Relaxed structures: P42/nmc Zn3P2(100) on F-43m AlP(110)

1 cell of Zn3P2(100) on 4 of AlP(110), with [010] along [1-10]; the film is strained by −3.4% and −3.4% in the plane and +2.5% along its normal. The learned potential PET-MAD placed the film on the substrate, for up to three pairs of terminations. DFT then relaxed up to 6 Å on each side of the interface, with the rest of the substrate held and the rest of the film rigid, and the same atoms of each slab alone.

The interface (40 Al, 88 P and 72 Zn atoms), relaxed in r2SCAN+rVV10:
200
Lattice="7.7267 0 0 0 10.9272 0 0 0 56" pbc="T T F"
P 3.858 1.223 6.917
P 7.722 1.223 6.917
P 3.858 6.686 6.917
P 7.722 6.686 6.917
Al 1.927 2.326 7.524
Al 5.791 2.326 7.524
Al 1.927 7.79 7.524
Al 5.791 7.79 7.524
Al 3.863 0.003 8.939
Al 7.726 0.003 8.939
Al 3.863 5.467 8.939
Al 7.726 5.467 8.939
P 1.93 4.099 9.034
P 5.793 4.099 9.034
P 1.93 9.562 9.034
P 5.793 9.562 9.034
P 0 1.342 10.932
P 3.863 1.342 10.932
P 0 6.806 10.932
P 3.863 6.806 10.932
Al 1.933 2.717 10.971
Al 5.796 2.717 10.971
Al 1.933 8.181 10.971
Al 5.796 8.181 10.971
Al 0 0 12.879
Al 3.863 0 12.879
P 1.932 4.098 12.879
P 5.795 4.098 12.879
Al 0 5.464 12.879
Al 3.863 5.464 12.879
P 1.932 9.561 12.879
P 5.795 9.561 12.879
P 0 1.366 14.811
P 3.863 1.366 14.811
Al 1.932 2.732 14.811
Al 5.795 2.732 14.811
P 0 6.83 14.811
P 3.863 6.83 14.811
Al 1.932 8.195 14.811
Al 5.795 8.195 14.811
Al 0 0 16.742
Al 3.863 0 16.742
P 1.932 4.098 16.742
P 5.795 4.098 16.742
Al 0 5.464 16.742
Al 3.863 5.464 16.742
P 1.932 9.561 16.742
P 5.795 9.561 16.742
P 0 1.366 18.674
P 3.863 1.366 18.674
Al 1.932 2.732 18.674
Al 5.795 2.732 18.674
P 0 6.83 18.674
P 3.863 6.83 18.674
Al 1.932 8.195 18.674
Al 5.795 8.195 18.674
Al 0 0.011 20.611
Al 3.863 0.003 20.616
P 1.932 4.085 20.616
P 5.795 4.085 20.617
Al 3.863 5.45 20.581
Al 0 5.457 20.605
P 1.927 9.571 20.6
P 5.799 9.571 20.6
Al 1.944 2.698 22.538
Al 5.783 2.697 22.538
P 0 6.837 22.522
P 3.864 6.872 22.455
Al 1.92 8.214 22.538
Al 5.807 8.215 22.538
P 3.863 1.327 22.587
P 0 1.362 22.562
Al 3.864 5.475 24.31
Al -0.001 5.435 24.411
P 1.947 4.101 24.467
P 5.779 4.1 24.467
P 1.919 9.523 24.485
P 5.807 9.525 24.484
Al 0 10.882 24.479
Al 3.863 10.851 24.529
Zn 1.943 2.468 26.201
Zn 5.783 2.465 26.202
P 3.865 6.762 26.324
P 0.001 1.268 26.433
Zn 1.765 8.236 26.403
Zn 5.962 8.239 26.403
P 3.863 1.247 26.472
P 7.725 6.61 26.477
Zn 2.14 5.273 26.845
Zn 5.584 5.269 26.845
Zn 0.002 10.569 28.077
Zn 3.862 10.637 28.212
Zn 3.866 7.785 28.53
P 1.926 9.312 28.535
P 5.802 9.318 28.534
P 1.931 3.813 28.601
P 5.796 3.808 28.6
Zn 7.724 5.418 28.567
Zn 0.002 2.501 28.725
Zn 3.862 2.526 28.733
P 3.865 6.618 30.542
P 0.003 1.073 30.563
P 3.862 1.099 30.574
Zn 2.161 5.029 30.6
Zn 5.561 5.021 30.6
P 7.724 6.534 30.589
Zn 1.717 8.082 30.578
Zn 6.012 8.088 30.574
Zn 1.938 10.819 30.565
Zn 5.79 10.826 30.567
Zn 0.006 2.558 32.34
Zn 3.859 2.6 32.336
P 1.936 3.87 32.642
P 5.792 3.856 32.638
Zn 7.717 5.431 32.644
Zn 3.868 7.736 32.603
P 1.931 9.306 32.61
P 5.795 9.31 32.608
Zn 0.002 10.562 32.922
Zn 3.862 10.614 32.908
P 0.004 1.151 34.671
P 3.863 1.196 34.675
Zn 1.918 2.378 34.681
Zn 5.812 2.369 34.679
Zn 2.149 5.13 34.671
Zn 5.576 5.114 34.669
P 7.723 6.563 34.675
P 3.87 6.677 34.67
Zn 1.705 8.144 34.673
Zn 6.023 8.148 34.673
Zn 0 10.572 36.429
Zn 3.86 10.615 36.444
P 1.934 3.877 36.704
P 5.79 3.861 36.703
Zn 7.715 5.439 36.709
Zn 3.867 7.739 36.736
P 1.927 9.305 36.736
P 5.796 9.31 36.736
Zn 0.004 2.567 37.009
Zn 3.858 2.615 37.023
P 0.001 1.049 38.766
P 3.86 1.095 38.769
Zn 2.154 5.034 38.773
Zn 5.563 5.021 38.77
P 7.721 6.497 38.775
P 3.865 6.61 38.767
Zn 1.707 8.053 38.77
Zn 6.016 8.057 38.769
Zn 1.946 10.795 38.771
Zn 5.778 10.802 38.769
Zn 0.006 2.558 40.535
Zn 3.859 2.6 40.531
P 1.936 3.87 40.837
P 5.792 3.856 40.833
Zn 7.717 5.431 40.839
Zn 3.868 7.736 40.797
P 1.931 9.306 40.805
P 5.795 9.31 40.803
Zn 0.002 10.562 41.116
Zn 3.862 10.614 41.103
P 0.004 1.151 42.865
P 3.863 1.196 42.87
Zn 1.918 2.378 42.876
Zn 5.812 2.369 42.874
Zn 2.149 5.13 42.865
Zn 5.576 5.114 42.863
P 7.723 6.563 42.87
P 3.87 6.677 42.865
Zn 1.705 8.144 42.868
Zn 6.023 8.148 42.867
Zn 0.009 10.525 44.614
Zn 3.865 10.623 44.583
P 1.854 3.883 44.877
P 5.874 3.873 44.877
Zn 3.878 7.668 44.947
P 1.982 9.313 44.916
P 5.754 9.324 44.918
Zn 7.72 5.565 44.993
Zn 0.004 2.456 45.129
Zn 3.861 2.789 45.195
P 3.87 6.413 46.919
Zn 1.833 8.061 46.935
Zn 5.901 8.074 46.94
Zn 2.073 10.828 46.862
Zn 5.676 10.838 46.864
P 0.013 0.913 46.952
Zn 2.081 4.863 47.047
Zn 5.651 4.853 47.045
P 7.724 6.694 47.043
P 3.872 1.369 47.058
Zn 0.006 2.615 48.469
Zn 0.004 9.952 48.63
Zn 3.862 3.182 48.696
Zn 3.869 7.791 48.759
Zn 3.87 10.755 48.822
Zn 7.723 5.39 48.964
P 2.104 9.304 49.082
P 5.633 9.305 49.092
P 1.777 3.894 49.159
P 5.953 3.884 49.156

The strained slab of P42/nmc Zn3P2(100) alone (48 P and 72 Zn atoms), relaxed in r2SCAN+rVV10:
120
Lattice="7.7267 0 0 0 10.9272 0 0 0 36" pbc="T T F"
P 7.697 1.215 6.513
P 3.857 6.92 6.521
P 3.832 1.145 6.589
P 7.705 6.175 6.573
Zn 5.756 2.161 7.036
Zn 1.909 2.154 7.052
Zn 5.464 5.372 7.191
Zn 1.601 7.664 7.236
Zn 2.655 5.209 7.393
Zn 6.391 7.836 7.38
Zn 7.72 10.532 8.111
Zn 3.801 10.461 8.187
Zn 0.039 5.297 8.839
Zn 3.916 7.745 8.796
P 1.857 9.316 8.839
Zn 3.869 2.266 8.942
Zn 7.676 2.412 8.864
P 5.707 3.829 8.875
P 5.793 9.411 8.891
P 1.978 3.757 8.963
P 3.871 1.065 10.924
P 0.021 1.163 10.851
Zn 2.191 5.042 10.944
Zn 5.534 5.024 10.919
P 7.717 6.492 10.863
P 3.864 6.663 10.854
Zn 1.69 8.083 10.913
Zn 6.037 8.096 10.92
Zn 1.912 10.848 10.903
Zn 5.844 10.883 10.954
Zn 0.003 2.576 12.658
Zn 3.856 2.617 12.653
Zn 3.865 7.754 12.92
P 1.928 9.324 12.928
P 5.792 9.328 12.925
P 1.934 3.888 12.96
P 5.79 3.874 12.955
Zn 7.714 5.449 12.961
Zn 3.859 10.632 13.226
Zn 7.725 10.579 13.239
P 0.001 1.169 14.988
P 3.86 1.214 14.993
Zn 1.915 2.396 14.999
Zn 5.809 2.387 14.996
Zn 2.146 5.148 14.988
Zn 5.573 5.132 14.986
P 7.721 6.58 14.992
P 3.867 6.695 14.987
Zn 1.702 8.161 14.991
Zn 6.02 8.166 14.99
Zn 7.724 10.589 16.746
Zn 3.857 10.633 16.762
P 1.931 3.894 17.022
P 5.788 3.879 17.02
Zn 7.712 5.456 17.026
Zn 3.864 7.757 17.053
P 1.924 9.323 17.054
P 5.793 9.328 17.053
Zn 0.001 2.585 17.326
Zn 3.855 2.632 17.34
P 3.857 1.113 19.086
P 7.725 1.067 19.084
Zn 5.561 5.039 19.087
Zn 2.151 5.052 19.091
P 7.718 6.515 19.093
P 3.862 6.628 19.084
Zn 1.704 8.071 19.087
Zn 6.013 8.075 19.087
Zn 1.943 10.813 19.088
Zn 5.775 10.82 19.087
Zn 3.856 2.617 20.848
Zn 0.003 2.576 20.853
Zn 3.865 7.754 21.115
P 1.928 9.324 21.122
P 5.792 9.328 21.12
P 1.934 3.888 21.154
P 5.79 3.874 21.15
Zn 7.714 5.449 21.156
Zn 3.859 10.632 21.421
Zn 7.725 10.579 21.434
P 0.001 1.169 23.183
P 3.86 1.214 23.188
Zn 1.915 2.396 23.194
Zn 5.809 2.387 23.191
Zn 2.146 5.148 23.183
Zn 5.573 5.132 23.181
P 7.721 6.58 23.187
P 3.867 6.695 23.182
Zn 1.702 8.161 23.186
Zn 6.02 8.166 23.185
Zn 0.006 10.543 24.931
Zn 3.862 10.641 24.9
P 1.851 3.901 25.195
P 5.871 3.89 25.194
P 1.979 9.331 25.234
P 5.751 9.342 25.236
Zn 7.717 5.583 25.31
Zn 3.876 7.686 25.264
Zn 0.001 2.473 25.446
Zn 3.858 2.807 25.512
P 3.867 6.431 27.237
Zn 2.071 10.846 27.18
Zn 5.673 10.856 27.182
P 0.01 0.93 27.269
Zn 1.831 8.079 27.252
Zn 5.898 8.092 27.257
P 3.869 1.387 27.375
Zn 2.079 4.881 27.364
Zn 5.649 4.871 27.362
P 7.721 6.712 27.36
Zn 0.003 2.632 28.787
Zn 0.001 9.97 28.948
Zn 3.859 3.2 29.013
Zn 3.866 7.808 29.076
Zn 3.867 10.773 29.14
Zn 7.72 5.407 29.281
P 2.101 9.322 29.399
P 5.63 9.323 29.41
P 1.775 3.911 29.476
P 5.95 3.902 29.474

The interface (40 Al, 88 P and 72 Zn atoms), relaxed in r2SCAN+rVV10:
200
Lattice="7.7267 0 0 0 10.9272 0 0 0 56" pbc="T T F"
P 3.858 1.223 6.83
P 7.722 1.223 6.83
P 3.858 6.686 6.83
P 7.722 6.686 6.83
Al 1.927 2.326 7.437
Al 5.791 2.326 7.437
Al 1.927 7.79 7.437
Al 5.791 7.79 7.437
Al 3.863 0.003 8.852
Al 7.726 0.003 8.852
P 1.93 4.099 8.946
P 5.793 4.099 8.946
Al 3.863 5.467 8.852
Al 7.726 5.467 8.852
P 1.93 9.562 8.946
P 5.793 9.562 8.946
P 0 1.342 10.845
P 3.863 1.342 10.845
P 0 6.806 10.845
P 3.863 6.806 10.845
Al 1.933 2.717 10.884
Al 5.796 2.717 10.884
Al 1.933 8.181 10.884
Al 5.796 8.181 10.884
Al 0 0 12.792
Al 3.863 0 12.792
P 1.932 4.098 12.792
P 5.795 4.098 12.792
Al 0 5.464 12.792
Al 3.863 5.464 12.792
P 1.932 9.561 12.792
P 5.795 9.561 12.792
P 0 1.366 14.723
P 3.863 1.366 14.723
Al 1.932 2.732 14.723
Al 5.795 2.732 14.723
P 0 6.83 14.723
P 3.863 6.83 14.723
Al 1.932 8.195 14.723
Al 5.795 8.195 14.723
Al 0 0 16.655
Al 3.863 0 16.655
P 1.932 4.098 16.655
P 5.795 4.098 16.655
Al 0 5.464 16.655
Al 3.863 5.464 16.655
P 1.932 9.561 16.655
P 5.795 9.561 16.655
P 0 1.366 18.587
P 3.863 1.366 18.587
Al 1.932 2.732 18.587
Al 5.795 2.732 18.587
P 0 6.83 18.587
P 3.863 6.83 18.587
Al 1.932 8.195 18.587
Al 5.795 8.195 18.587
P 1.931 4.113 20.502
P 5.794 4.106 20.51
Al 3.864 5.467 20.514
Al 7.725 5.467 20.514
P 1.931 9.556 20.515
Al 3.869 10.917 20.517
Al 7.72 10.917 20.517
P 5.794 9.532 20.551
P 0.005 1.4 22.421
P 3.856 1.399 22.422
Al 1.931 2.745 22.418
Al 5.794 2.743 22.436
Al 1.93 8.186 22.446
P 0.012 6.797 22.467
P 3.849 6.798 22.467
Al 5.794 8.13 22.484
P 1.93 9.574 24.331
P 5.794 9.577 24.338
Al 0.002 10.899 24.287
Al 3.859 10.898 24.288
P 1.931 4.014 24.412
P 5.793 4.062 24.404
Al 0.011 5.401 24.375
Al 3.849 5.402 24.375
Zn 1.931 2.394 26.129
Zn 5.792 2.509 26.151
Zn 1.927 8.274 26.226
P 3.901 1.114 26.412
P 7.685 1.117 26.412
P 0.096 6.627 26.398
P 3.765 6.631 26.398
Zn 5.797 10.206 26.547
Zn 5.792 5.612 26.918
Zn 1.933 5.344 27.019
P 1.927 9.235 28.418
Zn 3.916 2.593 28.484
Zn 7.672 2.599 28.485
P 5.792 3.869 28.469
Zn 3.998 7.726 28.489
Zn 7.585 7.721 28.489
Zn 0.192 10.781 28.456
Zn 3.668 10.775 28.455
P 1.932 3.68 28.574
P 5.794 9.217 28.596
Zn 1.932 5.229 30.32
Zn 5.789 5.33 30.272
P 3.87 1.058 30.507
P 7.717 1.065 30.507
Zn 1.924 8.189 30.512
P 0.014 6.553 30.565
P 3.844 6.561 30.568
Zn 5.797 10.435 30.559
Zn 1.933 2.322 30.813
Zn 5.791 2.393 30.796
P 1.933 3.82 32.591
P 5.792 3.864 32.596
Zn 0.014 5.037 32.599
Zn 3.847 5.047 32.601
Zn 4.078 7.798 32.591
Zn 7.505 7.782 32.589
P 1.926 9.231 32.595
P 5.799 9.345 32.59
Zn 0.225 10.817 32.593
Zn 3.634 10.812 32.594
Zn 1.929 2.313 34.349
Zn 5.789 2.356 34.364
P 3.863 6.545 34.624
P 7.72 6.53 34.623
Zn 1.918 8.107 34.629
P 3.856 1.047 34.657
P 7.725 1.051 34.656
Zn 5.796 10.408 34.656
Zn 1.933 5.236 34.929
Zn 5.787 5.283 34.943
Zn 3.875 2.537 36.691
Zn 7.707 2.543 36.69
P 1.93 3.718 36.686
P 5.789 3.763 36.689
Zn 4.083 7.703 36.693
Zn 7.492 7.689 36.69
P 1.923 9.166 36.696
P 5.794 9.279 36.687
Zn 0.218 10.726 36.69
Zn 3.636 10.722 36.69
Zn 1.935 5.226 38.455
Zn 5.788 5.268 38.451
P 3.86 1.048 38.725
P 7.724 1.052 38.723
Zn 5.797 10.405 38.718
P 3.866 6.538 38.757
P 7.721 6.525 38.753
Zn 1.919 8.1 38.759
Zn 1.931 2.303 39.036
Zn 5.791 2.355 39.023
P 1.933 3.82 40.786
P 5.792 3.864 40.79
Zn 0.014 5.037 40.794
Zn 3.847 5.047 40.796
Zn 4.078 7.798 40.785
Zn 7.505 7.782 40.783
P 1.926 9.231 40.79
P 5.799 9.345 40.785
Zn 0.225 10.817 40.788
Zn 3.634 10.812 40.788
Zn 1.929 2.313 42.544
Zn 5.789 2.356 42.559
P 3.863 6.545 42.819
P 7.72 6.53 42.818
Zn 1.918 8.107 42.824
P 3.856 1.047 42.851
P 7.725 1.051 42.851
Zn 5.796 10.408 42.851
Zn 1.933 5.236 43.123
Zn 5.787 5.283 43.138
Zn 0.027 2.585 44.827
Zn 3.847 2.577 44.834
P 5.798 3.73 44.855
P 1.939 3.791 44.901
Zn 4.102 7.688 44.854
Zn 7.468 7.678 44.851
P 1.92 9.143 44.915
P 5.789 9.299 44.908
Zn 0.228 10.728 44.851
Zn 3.624 10.723 44.852
Zn 5.795 4.942 46.832
P 0.015 1.108 46.878
P 3.834 1.101 46.884
Zn 1.929 5.032 46.887
P 3.91 6.425 46.854
P 7.682 6.427 46.857
Zn 1.934 7.955 46.932
Zn 5.8 10.379 46.964
Zn 1.927 2.237 47.644
Zn 5.785 2.208 47.561
Zn 0.448 10.423 48.426
Zn 3.43 10.41 48.441
Zn 4.341 7.945 48.478
Zn 7.269 7.95 48.488
Zn 3.864 4.804 48.717
Zn 7.714 4.803 48.718
P 5.787 3.788 49.18
P 1.926 3.853 49.234
P 1.927 8.843 49.201
P 5.796 9.565 49.245

The strained slab of P42/nmc Zn3P2(100) alone (48 P and 72 Zn atoms), relaxed in r2SCAN+rVV10:
120
Lattice="7.7267 0 0 0 10.9272 0 0 0 36" pbc="T T F"
P 0.138 6.557 6.487
P 3.717 6.568 6.487
P 4.025 1.054 6.564
P 7.557 1.057 6.558
Zn 1.922 8.05 6.743
Zn 5.792 2.499 6.845
Zn 5.793 10.475 6.891
Zn 1.927 1.702 7.019
Zn 5.789 5.813 7.025
Zn 1.931 5.302 7.187
Zn 4.009 7.538 8.609
Zn 7.572 7.533 8.607
P 1.932 3.615 8.721
P 5.789 4.019 8.661
P 5.793 9.117 8.738
P 1.923 9.371 8.65
Zn 3.769 10.749 8.734
Zn 0.086 10.764 8.731
Zn 3.977 2.583 8.791
Zn 7.609 2.596 8.794
Zn 1.928 5.156 10.539
Zn 5.785 5.442 10.515
Zn 1.918 8.245 10.698
Zn 5.797 10.341 10.725
P 3.895 1.06 10.769
P 7.688 1.07 10.769
P 0.06 6.56 10.792
P 3.789 6.57 10.796
Zn 1.931 2.294 11.056
Zn 5.788 2.362 11.112
P 1.928 3.833 12.818
P 5.787 3.877 12.822
Zn 0.009 5.051 12.826
Zn 3.842 5.06 12.828
Zn 4.074 7.811 12.818
Zn 7.5 7.795 12.816
P 1.921 9.244 12.822
P 5.795 9.358 12.817
Zn 0.22 10.83 12.82
Zn 3.629 10.825 12.82
Zn 1.924 2.326 14.576
Zn 5.784 2.369 14.591
P 7.715 6.543 14.85
P 3.852 1.06 14.883
P 7.721 1.064 14.883
P 3.858 6.558 14.851
Zn 1.913 8.12 14.856
Zn 5.791 10.421 14.883
Zn 1.928 5.249 15.156
Zn 5.782 5.296 15.17
Zn 3.87 2.55 16.918
Zn 7.702 2.557 16.916
P 1.925 3.731 16.913
P 5.784 3.776 16.916
Zn 4.078 7.716 16.92
Zn 7.488 7.702 16.917
P 1.918 9.179 16.922
P 5.789 9.292 16.914
Zn 0.214 10.739 16.916
Zn 3.631 10.735 16.917
Zn 1.93 5.239 18.682
Zn 5.784 5.281 18.678
P 7.719 1.065 18.95
Zn 5.793 10.418 18.944
P 3.856 1.06 18.952
P 7.717 6.538 18.98
P 3.861 6.551 18.984
Zn 1.915 8.113 18.986
Zn 1.926 2.316 19.263
Zn 5.786 2.368 19.25
P 1.928 3.833 21.012
P 5.787 3.877 21.017
Zn 0.009 5.051 21.021
Zn 3.842 5.06 21.023
Zn 4.074 7.811 21.012
Zn 7.5 7.795 21.01
P 1.921 9.244 21.017
P 5.795 9.358 21.012
Zn 0.22 10.83 21.014
Zn 3.629 10.825 21.015
Zn 1.924 2.326 22.771
Zn 5.784 2.369 22.786
P 7.715 6.543 23.044
P 3.858 6.558 23.046
P 3.852 1.06 23.078
P 7.721 1.064 23.078
Zn 1.913 8.12 23.05
Zn 5.791 10.421 23.078
Zn 1.928 5.249 23.35
Zn 5.782 5.296 23.365
Zn 0.022 2.598 25.054
Zn 3.842 2.59 25.061
P 5.793 3.743 25.082
P 1.934 3.804 25.128
Zn 4.097 7.701 25.081
Zn 7.464 7.691 25.078
P 1.915 9.156 25.142
P 5.785 9.312 25.135
Zn 0.224 10.741 25.078
Zn 3.619 10.736 25.079
P 0.01 1.121 27.105
P 3.829 1.114 27.111
Zn 1.925 5.045 27.114
Zn 5.79 4.955 27.059
P 3.905 6.438 27.081
P 7.677 6.44 27.083
Zn 1.929 7.968 27.159
Zn 5.795 10.392 27.191
Zn 5.781 2.221 27.787
Zn 1.922 2.25 27.871
Zn 4.337 7.958 28.705
Zn 7.264 7.963 28.715
Zn 0.443 10.436 28.653
Zn 3.426 10.423 28.668
Zn 3.86 4.817 28.943
Zn 7.709 4.816 28.945
P 5.782 3.801 29.407
P 1.922 8.856 29.427
P 1.921 3.866 29.461
P 5.791 9.578 29.472

The interface (40 Al, 88 P and 72 Zn atoms), relaxed in r2SCAN+rVV10:
200
Lattice="7.7267 0 0 0 10.9272 0 0 0 57.6" pbc="T T F"
P 3.858 1.223 6.698
P 7.722 1.223 6.698
P 3.858 6.686 6.698
P 7.722 6.686 6.698
Al 1.927 2.326 7.305
Al 5.791 2.326 7.305
Al 1.927 7.79 7.305
Al 5.791 7.79 7.305
Al 3.863 0.003 8.72
Al 7.726 0.003 8.72
Al 3.863 5.467 8.72
Al 7.726 5.467 8.72
P 1.93 4.099 8.815
P 5.793 4.099 8.815
P 1.93 9.562 8.815
P 5.793 9.562 8.815
P 0 1.342 10.713
P 3.863 1.342 10.713
P 0 6.806 10.713
P 3.863 6.806 10.713
Al 1.933 2.717 10.752
Al 5.796 2.717 10.752
Al 1.933 8.181 10.752
Al 5.796 8.181 10.752
Al 0 0 12.66
Al 3.863 0 12.66
P 1.932 4.098 12.66
P 5.795 4.098 12.66
Al 0 5.464 12.66
Al 3.863 5.464 12.66
P 1.932 9.561 12.66
P 5.795 9.561 12.66
P 0 1.366 14.591
P 3.863 1.366 14.591
Al 1.932 2.732 14.591
Al 5.795 2.732 14.591
P 0 6.83 14.591
P 3.863 6.83 14.591
Al 1.932 8.195 14.591
Al 5.795 8.195 14.591
Al 0 0 16.523
Al 3.863 0 16.523
P 1.932 4.098 16.523
P 5.795 4.098 16.523
Al 0 5.464 16.523
Al 3.863 5.464 16.523
P 1.932 9.561 16.523
P 5.795 9.561 16.523
P 0 1.366 18.455
P 3.863 1.366 18.455
Al 1.932 2.732 18.455
Al 5.795 2.732 18.455
P 0 6.83 18.455
P 3.863 6.83 18.455
Al 1.932 8.195 18.455
Al 5.795 8.195 18.455
Al 3.869 10.905 20.349
Al 7.718 10.905 20.349
P 1.93 4.091 20.388
P 5.793 4.087 20.402
Al 0 5.468 20.401
Al 3.86 5.468 20.401
P 5.793 9.527 20.416
P 1.93 9.555 20.391
P 0.011 1.387 22.257
P 3.845 1.388 22.257
Al 1.928 8.167 22.316
Al 5.791 2.73 22.361
Al 1.927 2.809 22.395
P 0.015 6.81 22.357
P 3.842 6.81 22.357
Al 5.792 8.133 22.359
Al 3.862 10.634 23.811
Al 7.719 10.634 23.811
P 5.79 4.064 24.236
Al 0.1 5.299 24.224
Al 3.753 5.298 24.223
P 1.926 3.868 24.42
P 1.927 9.498 24.351
P 5.79 9.498 24.375
P 3.86 6.639 26.203
P 7.714 6.642 26.203
Zn 1.925 7.983 26.227
Zn 5.786 8 26.285
Zn 5.789 5.067 26.371
P 1.917 3.61 28.084
Zn 0.433 5.52 28.183
Zn 3.412 5.515 28.18
P 1.921 9.341 28.161
P 5.781 9.365 28.22
P 5.783 3.774 28.253
Zn 3.927 2.573 28.616
Zn 7.636 2.568 28.614
Zn 0.004 10.367 28.611
Zn 3.834 10.374 28.612
Zn 1.921 7.836 29.945
Zn 5.78 7.762 29.908
Zn 1.916 2.834 30.319
Zn 5.786 4.912 30.302
P 0.006 6.502 30.332
P 3.831 6.497 30.332
P 3.858 1.08 30.386
P 7.713 1.074 30.383
Zn 5.783 10.698 30.608
Zn 1.924 10.76 30.71
Zn 4.074 2.267 32.41
Zn 7.484 2.254 32.407
P 1.915 3.73 32.412
P 5.785 3.843 32.403
Zn 0.21 5.29 32.406
Zn 3.628 5.286 32.407
Zn 3.867 8.028 32.407
Zn 7.699 8.035 32.406
P 1.921 9.21 32.403
P 5.78 9.255 32.406
Zn 1.926 10.718 34.172
Zn 5.78 10.76 34.167
Zn 5.789 4.969 34.434
P 3.852 6.539 34.442
P 7.716 6.543 34.439
P 3.857 1.103 34.474
P 7.713 1.089 34.469
Zn 1.911 2.664 34.475
Zn 5.782 7.847 34.74
Zn 1.922 7.795 34.753
Zn 7.496 2.347 36.5
Zn 4.07 2.363 36.502
P 1.917 3.796 36.507
P 5.791 3.91 36.502
Zn 0.217 5.381 36.504
Zn 3.625 5.377 36.505
P 1.924 9.312 36.502
P 5.783 9.356 36.507
Zn 0.005 10.529 36.51
Zn 3.839 10.539 36.513
Zn 1.921 7.805 38.26
Zn 5.78 7.848 38.276
P 3.855 1.11 38.536
P 7.711 1.094 38.534
Zn 1.909 2.672 38.54
Zn 5.787 4.972 38.567
P 3.848 6.538 38.568
P 7.717 6.543 38.567
Zn 1.925 10.727 38.84
Zn 5.778 10.775 38.855
Zn 4.074 2.267 40.605
Zn 7.484 2.254 40.602
P 1.915 3.73 40.607
P 5.785 3.843 40.598
Zn 0.21 5.29 40.601
Zn 3.628 5.286 40.602
Zn 3.867 8.028 40.602
Zn 7.699 8.035 40.601
P 1.921 9.21 40.598
P 5.78 9.255 40.6
Zn 1.926 10.718 42.367
Zn 5.78 10.76 42.362
Zn 5.789 4.969 42.629
P 3.852 6.539 42.637
P 7.716 6.543 42.634
P 3.857 1.103 42.669
P 7.713 1.089 42.664
Zn 1.911 2.664 42.67
Zn 1.922 7.795 42.948
Zn 5.782 7.847 42.935
Zn 7.496 2.347 44.695
Zn 4.07 2.363 44.697
P 1.917 3.796 44.701
P 5.791 3.91 44.696
Zn 0.217 5.381 44.699
Zn 3.625 5.377 44.7
P 1.924 9.312 44.697
P 5.783 9.356 44.702
Zn 0.005 10.529 44.705
Zn 3.839 10.539 44.708
Zn 5.787 7.716 46.26
Zn 1.929 7.81 46.447
P 0.002 1.133 46.726
P 3.839 1.14 46.724
Zn 5.798 4.754 46.792
P 3.869 6.541 46.756
P 7.71 6.549 46.756
Zn 1.916 2.775 46.897
Zn 1.922 10.722 47.069
Zn 5.783 10.826 47.248
Zn 3.965 8.274 48.404
Zn 7.6 8.281 48.402
Zn 0.047 5.047 48.511
Zn 3.799 5.03 48.505
P 1.921 9.085 48.763
Zn 4.21 2.095 48.891
Zn 7.373 2.101 48.89
P 1.918 3.939 49.023
P 5.788 3.962 49.011
P 5.781 9.357 49.077
Zn 1.927 10.792 50.245
Zn 5.784 0.222 50.621
P 0.114 1.103 50.934
P 3.733 1.11 50.938
Zn 1.92 2.542 50.86
